Relaxed point defects in KPCu2O4 (I4/mcm)

Each is one defect in a periodic cell, named by the atoms that it adds and removes. Nearby atoms may have rearranged, and its site needn't be the most stable one. Unless it was free, the lattice is the bulk crystal's, which may come from another functional.

One K vacancy (Cu16K7O32P8, charge -1), loosely relaxed in r2SCAN:
63
Lattice="-6.8655 -6.8655 0 6.8655 -6.8655 0 0 0 10.8292" pbc="T T T"
Cu -0.894 -11.195 0
Cu 0.903 -9.398 0
Cu -2.537 -7.773 0.002
Cu -4.327 -5.97 0.002
Cu -0.903 -4.329 -0.001
Cu 0.896 -2.532 0
O -0.935 -11.134 1.819
O 0.895 -9.387 1.816
O -2.518 -7.759 1.821
O 4.305 -7.778 1.82
O 2.524 -5.981 1.816
O -4.275 -5.941 1.821
O -0.887 -4.351 1.816
O 0.924 -2.587 1.821
P 0 -10.294 2.7
P -3.427 -6.865 2.705
K 0.006 -6.866 2.692
P 3.442 -6.865 2.701
K -3.432 -3.432 2.683
P 0 -3.439 2.703
K 3.431 -3.432 2.697
O 0.921 -11.154 3.577
O -0.88 -9.379 3.591
O -4.276 -7.791 3.585
O 2.536 -7.76 3.588
O -2.518 -5.974 3.592
O 4.28 -5.933 3.585
O 0.892 -4.347 3.591
O -0.929 -2.593 3.583
Cu 0.89 -11.215 5.398
Cu -0.906 -9.407 5.412
Cu -4.334 -7.762 5.406
Cu 2.528 -7.763 5.41
Cu -2.538 -5.96 5.414
Cu 4.339 -5.972 5.405
Cu 0.908 -4.328 5.412
Cu -0.897 -2.528 5.404
O 0.887 -11.211 7.23
O -0.904 -9.414 7.245
O -4.337 -7.76 7.239
O 2.548 -7.771 7.242
O -2.542 -5.966 7.245
O 4.344 -5.98 7.238
O 0.903 -4.32 7.245
O -0.89 -2.525 7.235
P 0.002 -10.31 8.114
K -6.861 -6.867 8.11
P -3.438 -6.869 8.118
K 0.003 -6.867 8.104
P 3.444 -6.869 8.117
K -3.433 -3.436 8.097
P -0.002 -3.424 8.117
K 3.432 -3.437 8.11
O -0.887 -11.207 8.996
O 0.906 -9.417 8.991
O -2.544 -7.77 8.996
O 4.342 -7.761 8.995
O -4.334 -5.975 8.997
O 2.548 -5.968 8.992
O -0.906 -4.318 8.992
O 0.889 -2.526 8.996
Cu 4.35 -7.757 10.828
Cu 2.539 -5.961 10.827

One Cu vacancy (Cu15K8O32P8, charge -1), loosely relaxed in r2SCAN:
63
Lattice="-6.8655 -6.8655 0 6.8655 -6.8655 0 0 0 10.8292" pbc="T T T"
Cu -2.556 -7.781 -0.001
Cu 4.396 -7.697 0.001
Cu -4.355 -5.996 -0.001
Cu 2.603 -5.901 0.001
Cu -0.901 -4.333 0
Cu 0.897 -2.538 0
O -0.902 -11.202 1.813
O -2.547 -7.767 1.827
O 4.359 -7.73 1.829
O -4.337 -5.98 1.827
O 2.566 -5.939 1.829
O -0.91 -4.342 1.824
O 0.88 -2.549 1.829
O 0.884 -9.407 1.854
K 3.343 -10.273 2.62
K 0.024 -6.954 2.629
K 0.001 -13.703 2.691
K -3.406 -10.296 2.686
P 0.007 -10.287 2.686
P -3.438 -6.87 2.708
P 3.461 -6.836 2.707
P -0.017 -3.447 2.707
O 0.856 -11.237 3.594
O -0.949 -9.449 3.597
O -4.336 -7.767 3.586
O 2.569 -7.731 3.588
O -2.542 -5.972 3.583
O 4.354 -5.941 3.589
O 0.88 -4.343 3.585
O -0.915 -2.553 3.585
Cu 0.842 -11.247 5.412
Cu -0.965 -9.47 5.414
Cu -4.333 -7.765 5.413
Cu 2.567 -7.733 5.415
Cu -2.536 -5.97 5.413
Cu 4.381 -5.916 5.414
Cu 0.891 -4.34 5.414
Cu -0.913 -2.547 5.414
O 0.859 -11.24 7.229
O -0.944 -9.449 7.231
O -4.333 -7.769 7.24
O 2.571 -7.73 7.241
O -2.54 -5.974 7.243
O 4.356 -5.941 7.24
O 0.883 -4.344 7.242
O -0.911 -2.553 7.242
K 0.003 -13.704 8.131
K -3.403 -10.297 8.139
P 0.015 -10.288 8.138
P -3.436 -6.871 8.119
P 3.463 -6.836 8.122
P -0.013 -3.448 8.12
K 3.346 -10.273 8.198
K 0.026 -6.956 8.195
O -0.893 -11.204 9.012
O 0.892 -9.408 8.97
O -2.544 -7.767 9.001
O 4.361 -7.73 9.002
O -4.334 -5.981 9.001
O 2.568 -5.94 9.002
O -0.906 -4.343 9.004
O 0.885 -2.551 8.999
Cu -0.83 -11.133 10.827

One interstitial O atom (Cu16K8O33P8, charge -2), relaxed in r2SCAN:
65
Lattice="-6.8655 -6.8655 0 6.8655 -6.8655 0 0 0 10.8292" pbc="T T T"
Cu 4.971 -7.432 0
O -0.901 -11.192 1.843
O 0.852 -9.382 1.816
O 4.3 -7.788 1.837
O -2.517 -7.722 1.817
O -4.325 -5.966 1.834
O 2.517 -6.008 1.817
O -0.862 -4.347 1.819
O 0.921 -2.567 1.832
K -3.434 -3.434 2.556
K 3.436 -3.436 2.556
P -0.025 -10.296 2.701
K -0.004 -6.866 2.651
P 3.424 -6.897 2.7
P -3.431 -6.839 2.697
P 0.032 -3.442 2.698
K -0.001 -0.004 2.7
O 0.92 -11.14 3.593
O -0.919 -9.393 3.591
O -4.279 -7.782 3.59
O 2.511 -7.778 3.593
O 4.284 -5.964 3.591
O -2.53 -5.944 3.588
O 0.916 -4.353 3.591
O -0.899 -2.581 3.59
Cu 0.94 -11.136 5.413
Cu -0.923 -9.385 5.413
Cu -4.266 -7.799 5.409
Cu 2.512 -7.78 5.415
Cu -2.51 -5.935 5.41
Cu 4.293 -5.948 5.414
Cu 0.929 -4.358 5.413
Cu -0.923 -2.592 5.412
O 0.912 -11.148 7.232
O -0.919 -9.388 7.232
O -4.273 -7.772 7.23
O 2.519 -7.776 7.235
O 4.303 -5.971 7.232
O -2.509 -5.947 7.229
O 0.923 -4.346 7.233
O -0.906 -2.586 7.232
P -0.028 -10.295 8.121
K -6.857 -6.869 8.106
P 3.436 -6.895 8.124
P -3.416 -6.836 8.119
P 0.032 -3.44 8.123
K 0.008 -6.864 8.164
K -3.43 -10.297 8.257
K 3.434 -10.296 8.255
O -0.909 -11.185 8.979
O 0.855 -9.385 9.005
O 4.308 -7.788 8.988
O -2.508 -7.72 9.004
O 2.536 -5.997 9.004
O -4.3 -5.949 8.979
O -0.854 -4.35 9.005
O 0.916 -2.555 8.982
O 0.006 -13.722 10.817
Cu -0.572 -11.801 10.821
Cu 0.771 -9.5 10.827
Cu -2.622 -7.644 10.826
Cu -4.934 -6.316 10.809
Cu 2.641 -6.09 10.828
Cu -0.781 -4.234 10.827
Cu 0.56 -1.902 10.827

One interstitial O atom (Cu16K8O33P8, charge -1, atomic moments summing to 1 μB), relaxed in r2SCAN:
65
Lattice="-6.8655 -6.8655 0 6.8655 -6.8655 0 0 0 10.8292" pbc="T T T"
Cu -0.722 -4.349 -0.001
O -0.825 -11.259 1.821
O 0.804 -9.335 1.819
O -2.466 -7.67 1.819
O 4.398 -7.695 1.823
O 2.471 -6.068 1.819
O -4.384 -6.035 1.823
O -0.797 -4.398 1.819
O 0.826 -2.469 1.826
K -3.43 -3.434 2.481
K 3.434 -3.433 2.481
P -0.013 -10.309 2.7
P -3.437 -6.85 2.7
P 3.446 -6.884 2.699
P 0.018 -3.424 2.701
K -6.862 -6.866 2.83
K 0.004 -6.867 2.817
O 0.975 -11.101 3.588
O -0.979 -9.485 3.585
O -4.23 -7.839 3.587
O 2.621 -7.848 3.585
O -2.609 -5.889 3.586
O 4.235 -5.892 3.586
O 0.983 -4.248 3.587
O -0.975 -2.636 3.589
Cu 1.026 -11.05 5.414
Cu -1.031 -9.531 5.412
Cu -4.186 -7.893 5.414
Cu 2.672 -7.9 5.411
Cu -2.662 -5.839 5.413
Cu 4.188 -5.839 5.412
Cu 1.036 -4.197 5.414
Cu -1.024 -2.681 5.415
O 0.983 -11.094 7.237
O -0.975 -9.477 7.237
O -4.227 -7.845 7.237
O 2.616 -7.849 7.236
O -2.609 -5.888 7.238
O 4.228 -5.89 7.236
O 0.985 -4.25 7.238
O -0.972 -2.634 7.238
K -6.863 -6.866 7.973
K 0.002 -6.866 7.994
P -0.01 -10.304 8.12
P -3.436 -6.853 8.121
P 3.44 -6.884 8.12
P 0.02 -3.425 8.122
K -3.428 -3.436 8.333
K 3.437 -3.435 8.332
O -0.824 -11.26 8.988
O 0.807 -9.334 9.005
O -2.465 -7.669 9.006
O 4.396 -7.697 8.989
O 2.467 -6.071 9.005
O -4.39 -6.038 8.991
O -0.795 -4.398 9.006
O 0.832 -2.47 8.993
Cu -0.509 -11.795 10.819
Cu 0.739 -9.386 10.827
Cu -2.516 -7.598 10.828
Cu 4.926 -7.39 10.82
O -6.862 -6.867 10.818
Cu -4.923 -6.348 10.821
Cu 2.516 -6.144 10.827
Cu 0.524 -1.944 10.822

One interstitial K atom (Cu16K9O32P8, charge +1), loosely relaxed in r2SCAN:
65
Lattice="-6.8655 -6.8655 0 6.8655 -6.8655 0 0 0 10.8292" pbc="T T T"
Cu -3.15 -8.258 0.002
Cu 2.669 -6.047 0.01
Cu -4.259 -5.929 0.013
Cu -1.219 -3.464 0.012
Cu 1.136 -2.529 0.005
K -0.827 -6.365 0.103
O -1.022 -11.065 1.823
O 0.83 -9.329 1.829
O -2.753 -7.983 1.79
O 4.38 -7.882 1.814
O -4.207 -5.925 1.837
O -1.019 -4.004 1.8
O 1.041 -2.544 1.827
O 2.609 -6.064 1.851
K 0.03 -13.596 2.511
P -0.089 -10.213 2.705
P -3.469 -6.971 2.711
P 3.523 -6.974 2.71
P 0.001 -3.267 2.707
K -3.474 -3.511 2.885
K 3.38 -3.546 2.937
K 0.183 -6.88 3.164
O 0.785 -11.144 3.574
O -0.953 -9.3 3.598
O 2.634 -7.867 3.603
O -4.487 -7.696 3.603
O -2.419 -6.235 3.576
O 4.435 -6.093 3.586
O 0.741 -4.306 3.583
O -0.726 -2.249 3.595
Cu 0.747 -11.198 5.412
Cu -0.97 -9.3 5.416
Cu 2.645 -7.87 5.418
Cu -4.562 -7.701 5.426
Cu -2.443 -6.289 5.426
Cu 4.518 -6.161 5.418
Cu 0.711 -4.26 5.418
Cu -0.719 -2.16 5.42
O -0.962 -9.314 7.237
O 2.573 -7.839 7.234
O -4.504 -7.702 7.247
O -0.772 -2.286 7.247
O 0.765 -11.17 7.252
O -2.467 -6.195 7.268
O 4.401 -6.096 7.256
O 0.717 -4.32 7.255
K 0.115 -6.875 7.785
K 3.363 -3.544 7.929
K -3.487 -3.51 7.965
P -0.097 -10.233 8.125
P -3.496 -6.957 8.136
P 3.482 -6.971 8.131
P -0.024 -3.289 8.139
K 0 -13.618 8.337
O -1.031 -11.082 9.008
O 0.833 -9.359 8.998
O -2.751 -7.959 9.047
O 4.332 -7.901 9.013
O 2.587 -6.058 9.006
O -4.252 -5.93 9.016
O 1.013 -2.552 9.012
O -1.025 -4.033 9.062
Cu -1.097 -10.997 10.827
Cu 0.894 -9.394 10.827
Cu 4.346 -8.003 10.827

One interstitial Cu atom (Cu17K8O32P8, charge +1), loosely relaxed in r2SCAN:
65
Lattice="-6.8655 -6.8655 0 6.8655 -6.8655 0 0 0 10.8292" pbc="T T T"
Cu -0.8 -11.301 0.061
Cu -2.638 -7.72 0.067
Cu 4.347 -7.635 0.051
Cu -5.12 -7.819 1.036
O 0.964 -2.62 1.666
O 0.909 -9.344 1.814
O -4.466 -6.023 1.831
O 2.451 -5.925 1.818
O -0.894 -4.314 1.764
O -0.798 -11.222 1.891
O -2.523 -7.631 1.9
O 4.352 -7.603 1.886
P 0.034 -3.448 2.628
K -3.341 -10.258 2.718
P 0.075 -10.262 2.727
K 3.468 -10.139 2.665
K -0.01 -6.86 2.746
P 3.366 -6.764 2.727
P -3.459 -6.78 2.782
K 6.687 -6.708 3.146
O 0.944 -4.312 3.501
O -0.79 -2.48 3.484
O 1.038 -11.096 3.6
O -0.851 -9.391 3.601
O -4.329 -7.711 3.647
O 2.503 -7.709 3.586
O -2.653 -5.773 3.593
O 4.175 -5.811 3.634
Cu 0.897 -4.45 5.326
Cu -0.878 -2.6 5.321
Cu 1.004 -11.179 5.424
Cu -0.895 -9.477 5.43
Cu 2.521 -7.747 5.415
Cu -2.578 -5.853 5.427
Cu -4.363 -7.707 5.486
Cu 4.212 -5.854 5.458
O 0.783 -4.524 7.137
O -0.961 -2.672 7.146
O 0.884 -11.28 7.241
O 2.552 -7.765 7.247
O -2.497 -6.004 7.241
O -0.93 -9.516 7.263
O -4.37 -7.702 7.308
O 4.312 -5.948 7.273
P -0.061 -3.581 8.011
P -0.003 -10.391 8.138
K 3.411 -10.249 8.08
K -0.012 -6.989 8.101
P 3.412 -6.849 8.144
K 3.431 -3.431 8.102
K -0.037 -0.082 8.119
P -3.432 -6.818 8.153
O 0.891 -2.686 8.837
O 0.896 -9.47 8.994
O 2.487 -5.959 9.002
O -4.275 -5.843 9.008
O -0.944 -4.423 8.956
O -0.859 -11.284 9.062
O -2.585 -7.729 9.073
O 4.306 -7.724 9.052
Cu 0.89 -2.793 10.645
Cu 0.919 -9.421 10.82
Cu 2.457 -5.922 10.827
Cu -4.37 -5.794 10.821
Cu -0.957 -4.428 10.771

O in place of one K atom (Cu16K7O33P8, charge -1, atomic moments summing to 2 μB), loosely relaxed in r2SCAN:
64
Lattice="-6.8655 -6.8655 0 6.8655 -6.8655 0 0 0 10.8292" pbc="T T T"
O -1.052 -11.035 1.779
O 1.011 -9.566 1.774
O -2.691 -7.879 1.767
O 4.162 -7.92 1.778
O 2.684 -5.86 1.769
O -4.157 -5.813 1.778
O -1.014 -4.168 1.764
O 1.053 -2.704 1.775
K -0.001 -6.868 2.469
P -0.002 -10.339 2.657
P -3.465 -6.868 2.653
P 3.462 -6.87 2.653
P -0.001 -3.397 2.651
K -3.433 -3.434 2.929
K 3.43 -3.436 2.922
O -4.436 -7.639 3.548
O -2.435 -6.119 3.549
O 0.743 -4.428 3.549
O -0.77 -2.424 3.545
O 0.768 -11.311 3.552
O -0.755 -9.31 3.551
O 2.435 -7.62 3.551
O 4.428 -6.094 3.551
Cu 0.429 -11.796 5.34
Cu -4.947 -7.288 5.33
Cu 4.943 -6.438 5.333
Cu -0.427 -1.916 5.33
Cu -0.685 -9.338 5.361
Cu 2.47 -7.555 5.361
Cu -2.471 -6.181 5.36
Cu 0.679 -4.39 5.359
O 0 -13.724 5.517
O 0.761 -11.317 7.17
O -0.764 -9.315 7.179
O -4.453 -7.626 7.161
O 2.46 -7.638 7.178
O -2.453 -6.1 7.178
O 4.451 -6.102 7.164
O 0.767 -4.403 7.177
O -0.761 -2.403 7.161
K 3.431 -10.298 7.841
K 3.43 -3.434 7.839
P 0.004 -10.327 8.065
P -3.466 -6.871 8.061
P 3.469 -6.863 8.063
P -0.005 -3.39 8.059
K 0.004 -6.86 8.281
K 0.001 -13.727 8.362
O 1.01 -9.553 8.944
O -2.691 -7.881 8.936
O 2.687 -5.857 8.937
O -1.015 -4.167 8.933
O 1.007 -2.64 8.95
O -1.011 -11.076 8.954
O 4.225 -7.872 8.953
O -4.216 -5.859 8.953
Cu -1.073 -11.032 10.788
Cu 1.08 -9.632 10.778
Cu -2.762 -7.948 10.77
Cu 4.172 -7.936 10.787
Cu -4.164 -5.798 10.787
Cu 2.76 -5.791 10.772
Cu -1.079 -4.096 10.767
Cu 1.07 -2.693 10.783

O in place of one K atom (Cu16K7O33P8, charge -3), loosely relaxed in r2SCAN:
64
Lattice="-6.8655 -6.8655 0 6.8655 -6.8655 0 0 0 10.8292" pbc="T T T"
Cu 0.809 -9.478 0.005
Cu 2.56 -6.114 0.02
Cu -0.824 -4.239 0.008
Cu 4.809 -7.553 0.1
Cu -5.063 -6.324 0.174
Cu -0.522 -12.417 0.736
Cu 0.422 -1.488 0.697
O 0.889 -9.414 1.819
O -2.51 -7.758 1.82
O 2.467 -6.025 1.836
O -4.086 -5.821 1.763
O -0.889 -4.418 1.82
O -0.999 -11.081 1.9
O 4.238 -7.809 1.921
O 0.976 -2.75 1.921
K -0.008 -6.914 2.604
K -3.44 -10.278 2.693
P -0.013 -10.272 2.733
K 3.435 -10.279 2.665
P -3.375 -6.8 2.684
P 3.367 -6.887 2.754
P -0.003 -3.567 2.755
O -4.32 -7.672 3.533
O 0.916 -11.141 3.597
O -0.865 -9.322 3.612
O -2.429 -5.991 3.616
O 4.181 -5.914 3.628
O -0.937 -2.698 3.612
O 2.451 -7.769 3.651
O 0.838 -4.511 3.651
Cu 0.915 -11.129 5.413
Cu -0.858 -9.274 5.425
Cu -4.344 -7.661 5.357
Cu -2.461 -5.955 5.436
Cu 4.212 -5.961 5.437
Cu -0.905 -2.622 5.423
Cu 2.432 -7.792 5.469
Cu 0.84 -4.494 5.465
O 0.901 -11.094 7.229
O -0.866 -9.271 7.233
O -4.332 -7.707 7.183
O -0.881 -2.555 7.236
O 2.496 -7.817 7.287
O 4.243 -5.99 7.255
O -2.552 -5.922 7.261
O 0.851 -4.416 7.271
K -0.028 -13.691 7.96
P -0.055 -10.257 8.137
P -3.487 -6.813 8.131
P 3.4 -6.915 8.165
P 0.038 -3.417 8.159
K 3.417 -3.429 8.249
K 3.415 -10.305 8.289
K -0.052 -6.842 8.262
O -0.968 -11.119 8.946
O 0.858 -9.371 9.033
O 4.29 -7.783 9.038
O -2.598 -7.739 9.001
O -4.355 -5.953 9.023
O 2.486 -6.023 9.033
O -0.911 -4.289 9.029
O 0.955 -2.586 8.997
O -0.039 -0.067 10.497
Cu -2.654 -7.67 10.827

O in place of one K atom (Cu16K7O33P8, charge -2, atomic moments summing to 1 μB), loosely relaxed in r2SCAN:
64
Lattice="-6.8655 -6.8655 0 6.8655 -6.8655 0 0 0 10.8292" pbc="T T T"
Cu 0.81 -9.441 0.006
Cu -2.609 -7.691 0.003
Cu 4.709 -7.516 0.006
Cu 2.52 -6.094 0.001
Cu -0.828 -4.275 0.01
Cu -5.091 -6.337 0.067
Cu -0.557 -12.373 0.735
Cu 0.396 -1.521 0.707
O -4.189 -5.874 1.722
O 0.882 -9.379 1.825
O -2.549 -7.747 1.833
O 4.375 -7.741 1.841
O 2.531 -6.017 1.817
O -0.885 -4.439 1.826
O -1 -11.033 1.885
O 0.973 -2.773 1.916
K 3.439 -10.289 2.625
P -0.011 -10.244 2.744
K -0.006 -6.907 2.669
P 3.466 -6.866 2.713
P -3.448 -6.807 2.683
K -3.443 -10.26 2.764
P -0.004 -3.585 2.767
O 0.915 -11.132 3.588
O -0.859 -9.313 3.644
O 2.595 -7.801 3.587
O -4.376 -7.676 3.554
O -2.543 -5.949 3.608
O 4.272 -5.902 3.595
O -0.936 -2.707 3.615
O 0.841 -4.513 3.674
Cu 0.913 -11.165 5.414
Cu 2.572 -7.817 5.413
Cu -4.402 -7.681 5.391
Cu -2.578 -5.928 5.438
Cu 4.273 -5.919 5.414
Cu -0.902 -2.609 5.433
Cu -0.859 -9.327 5.462
Cu 0.861 -4.46 5.498
O 0.897 -11.14 7.239
O 2.545 -7.813 7.242
O -4.368 -7.724 7.225
O 4.25 -5.946 7.239
O -0.887 -9.338 7.272
O -2.619 -5.915 7.277
O 0.878 -4.385 7.307
O -0.865 -2.545 7.254
K 6.824 -6.836 7.961
P 3.412 -6.891 8.125
P -0.041 -10.301 8.165
K 3.419 -10.306 8.245
K -0.058 -6.859 8.197
P -3.513 -6.83 8.154
P 0.041 -3.405 8.189
K 3.426 -3.428 8.27
O -0.921 -11.163 9.018
O 0.884 -9.391 9.028
O 4.331 -7.752 8.999
O -2.6 -7.74 9.009
O 2.483 -6.04 9.015
O -0.921 -4.295 9.034
O -4.388 -5.98 9.075
O 0.929 -2.574 9.065
O -0.064 -0.063 10.56

O in place of one Cu atom (Cu15K8O33P8, charge +1), loosely relaxed in r2SCAN:
64
Lattice="-6.8655 -6.8655 0 6.8655 -6.8655 0 0 0 10.8292" pbc="T T T"
Cu 2.598 -5.915 0.001
Cu 0.837 -2.567 0.001
O 0.636 -9.632 0.367
O -0.927 -11.25 1.8
O -2.543 -7.759 1.82
O 4.366 -7.721 1.82
O -4.346 -5.981 1.821
O 2.555 -5.948 1.823
O -0.935 -4.387 1.816
O 0.842 -2.581 1.831
O 0.856 -9.45 1.863
K 3.402 -10.291 2.596
K 0.005 -6.905 2.629
P -0.086 -10.392 2.741
P -3.439 -6.865 2.704
P 3.458 -6.838 2.699
P -0.052 -3.488 2.705
K 3.362 -3.423 2.687
K 0.007 -0.077 2.723
O 0.85 -11.252 3.588
O -0.967 -9.471 3.582
O -4.327 -7.769 3.585
O 2.565 -7.75 3.575
O -2.55 -5.963 3.58
O 4.341 -5.937 3.591
O 0.848 -4.379 3.586
O -0.96 -2.606 3.586
Cu 0.826 -11.27 5.407
Cu -0.988 -9.47 5.404
Cu -4.315 -7.748 5.411
Cu 2.624 -7.691 5.405
Cu -2.536 -5.966 5.408
Cu 4.391 -5.906 5.417
Cu 0.839 -4.374 5.415
Cu -0.964 -2.612 5.416
O 0.838 -11.268 7.2
O -0.986 -9.474 7.196
O -4.304 -7.747 7.235
O 2.642 -7.678 7.219
O -2.53 -5.939 7.231
O 4.409 -5.874 7.243
O 0.882 -4.334 7.238
O -0.927 -2.562 7.238
K -3.435 -10.253 8.141
P 0.034 -10.26 8.07
K -6.824 -6.865 8.106
P -3.413 -6.839 8.114
P 3.515 -6.783 8.12
P -0.023 -3.45 8.12
K 3.384 -10.242 8.208
K 0.051 -6.905 8.165
O 0.941 -9.336 8.811
O -0.821 -11.128 9.047
O -2.513 -7.726 9
O 4.413 -7.673 9.004
O -4.316 -5.955 9.001
O 2.606 -5.905 9.004
O -0.909 -4.35 9.004
O 0.866 -2.545 9.003
Cu -0.644 -10.987 10.825
Cu -2.525 -7.722 10.823
Cu 4.421 -7.657 10.828
Cu -4.329 -5.986 10.823
Cu -0.91 -4.376 10.824

O in place of one Cu atom (Cu15K8O33P8, charge -1), loosely relaxed in r2SCAN:
64
Lattice="-6.8655 -6.8655 0 6.8655 -6.8655 0 0 0 10.8292" pbc="T T T"
Cu -0.919 -4.354 -0.001
Cu 0.881 -2.547 0.002
O 0.849 -9.472 0.49
O -0.89 -11.189 1.802
O -2.548 -7.768 1.821
O 4.352 -7.735 1.812
O -4.341 -5.981 1.821
O 2.556 -5.948 1.814
O -0.921 -4.355 1.823
O 0.865 -2.56 1.83
O 0.911 -9.38 2.029
K 3.38 -10.287 2.559
K 0.008 -6.912 2.574
K 3.421 -3.437 2.619
K -0.007 -0.009 2.628
P -3.443 -6.873 2.7
P 3.459 -6.838 2.69
P -0.03 -3.46 2.708
P -0.071 -10.368 2.767
O 0.836 -11.278 3.61
O -0.984 -9.464 3.611
O -4.34 -7.773 3.575
O 2.569 -7.732 3.574
O -2.545 -5.975 3.574
O 4.355 -5.939 3.569
O 0.868 -4.356 3.584
O -0.932 -2.569 3.584
Cu 0.843 -11.289 5.414
Cu -0.995 -9.461 5.415
Cu -4.335 -7.764 5.403
Cu 2.584 -7.715 5.399
Cu -2.533 -5.97 5.404
Cu 4.387 -5.906 5.404
Cu 0.872 -4.361 5.417
Cu -0.943 -2.573 5.418
O 0.844 -11.278 7.201
O -0.98 -9.458 7.201
O -4.331 -7.766 7.232
O 2.587 -7.711 7.214
O -2.54 -5.968 7.231
O 4.369 -5.923 7.227
O 0.874 -4.351 7.242
O -0.925 -2.564 7.242
P 0.01 -10.289 8.084
P -3.434 -6.865 8.108
P 3.473 -6.823 8.104
P -0.023 -3.456 8.119
K 0 -13.694 8.173
K -3.395 -10.296 8.182
K 3.342 -10.265 8.211
K 0.033 -6.956 8.204
O 0.923 -9.374 8.83
O -0.874 -11.174 8.993
O -2.537 -7.755 8.989
O 4.367 -7.719 8.985
O -4.328 -5.973 8.99
O 2.575 -5.934 8.986
O -0.915 -4.351 9.004
O 0.872 -2.557 9
Cu -0.539 -10.835 10.782
Cu -2.53 -7.761 10.817
Cu 4.37 -7.724 10.814
Cu -4.343 -5.969 10.817
Cu 2.567 -5.934 10.815

O in place of one P atom (Cu16K8O33P7, charge -1, atomic moments summing to 1.9 μB), loosely relaxed in r2SCAN:
64
Lattice="-6.8655 -6.8655 0 6.8655 -6.8655 0 0 0 10.8292" pbc="T T T"
Cu 4.205 -7.89 0.001
Cu 0.705 -2.591 0.034
Cu -0.154 -9.987 0.426
O 1.196 -9.037 1.25
O -1.061 -11.103 1.636
O -1.191 -4.38 1.705
O -2.548 -7.931 1.761
O 4.352 -7.759 1.817
O -4.304 -6.137 1.822
O 2.501 -6.023 1.827
O 0.605 -2.598 1.866
K 6.843 -6.851 2.648
K 0.003 -7.192 2.706
P -3.375 -7.015 2.706
P 3.424 -6.905 2.693
P -0.327 -3.55 2.666
K 3.279 -3.504 2.693
K 2.8 -10.471 2.844
O -0.428 -11.006 2.889
O -2.408 -6.106 3.5
O 0.566 -4.495 3.506
O -1.015 -9.847 3.612
O 2.55 -7.831 3.569
O 4.285 -5.989 3.59
O -1.245 -2.723 3.588
O -4.185 -7.868 3.693
O -5.491 -5.515 4.467
Cu -2.374 -5.931 5.319
Cu 0.687 -4.38 5.325
Cu -0.898 -9.941 5.391
Cu 2.712 -7.732 5.366
Cu -4.723 -6.876 5.401
Cu 4.496 -5.87 5.421
Cu -1.11 -2.565 5.402
Cu 0.83 -11.703 5.976
O -4.209 -7.681 7.118
O 0.898 -4.208 7.148
O -1.019 -9.526 7.17
O 2.715 -7.662 7.164
O -2.448 -5.891 7.15
O -0.884 -2.424 7.222
O 4.487 -5.863 7.297
O 0.647 -11.304 7.755
K 0.059 -6.716 7.819
K 3.38 -10.27 8.022
P -3.316 -6.821 8.036
P 3.548 -6.787 8.108
P -0.018 -3.375 8.072
K -3.462 -10.229 8.175
P -0.108 -10.079 8.293
K -6.8 -6.888 8.446
O 0.946 -9.013 8.647
O -2.396 -7.714 8.894
O -0.926 -4.309 8.896
O 4.387 -7.716 9.01
O -4.171 -5.944 8.981
O 2.593 -5.935 8.974
O 0.868 -2.545 9.029
O -0.943 -10.474 9.519
Cu 1.53 -8.606 10.387
Cu -2.397 -7.831 10.747
Cu -1.103 -4.377 10.722
Cu 2.414 -6.125 10.815
Cu -4.154 -6.027 10.825

O in place of one P atom (Cu16K8O33P7, charge -3), loosely relaxed in r2SCAN:
64
Lattice="-6.8655 -6.8655 0 6.8655 -6.8655 0 0 0 10.8292" pbc="T T T"
Cu -4 -6.034 0.008
Cu 0.664 -2.574 0.044
Cu -0.872 -10.643 0.129
Cu 2.598 -5.91 0.082
O 1.967 -8.77 0.959
O -2.326 -7.926 1.741
O -0.719 -11.279 1.788
O 4.637 -7.512 1.781
O -4.021 -6.071 1.838
O -1.068 -4.33 1.791
O 2.732 -5.857 1.927
O 0.708 -2.518 1.863
K 0.29 -7.234 2.554
K -3.272 -10.326 2.661
K 3.148 -10.323 2.684
P -3.127 -7.004 2.718
P 3.717 -6.777 2.714
P -0.192 -3.453 2.703
O 0.15 -10.624 2.752
K -6.574 -6.621 2.929
O -0.65 -9.62 3.457
O -4.085 -7.938 3.525
O 2.843 -7.725 3.602
O -2.194 -6.27 3.64
O 0.721 -4.36 3.558
O -1.104 -2.599 3.602
O 4.518 -5.848 3.683
O -4.859 -4.969 4.461
Cu -0.903 -9.962 5.198
Cu -4.218 -7.836 5.369
Cu 2.892 -7.725 5.43
Cu 0.685 -4.231 5.372
Cu -1.229 -2.496 5.416
Cu 4.565 -5.803 5.51
Cu -3.461 -5.439 5.524
Cu 1.064 -11.55 5.913
O -1.406 -9.72 6.948
O -2.513 -6.039 7.072
O -4.318 -7.789 7.245
O 0.647 -4.215 7.203
O 2.687 -7.696 7.272
O -1.157 -2.454 7.265
O 4.45 -5.912 7.363
O 0.394 -11.369 7.62
K 0.008 -6.735 7.743
P -3.341 -6.891 8.045
K 3.111 -10.281 8.133
P -0.516 -10.229 8.092
P -0.275 -3.38 8.118
K 3.094 -3.407 8.109
P 3.513 -6.79 8.223
K 0 -0.016 8.477
O 0.383 -9.097 8.596
O -2.389 -7.758 8.894
O -4.187 -5.999 8.995
O 2.53 -5.898 9.027
O -1.153 -4.32 8.96
O 0.629 -2.538 9.042
O -1.431 -10.737 9.212
O 4.348 -7.626 9.204
Cu 1.027 -8.986 10.323
Cu 3.391 -8.269 10.745
Cu -2.276 -7.904 10.743
Cu -1.192 -4.356 10.807
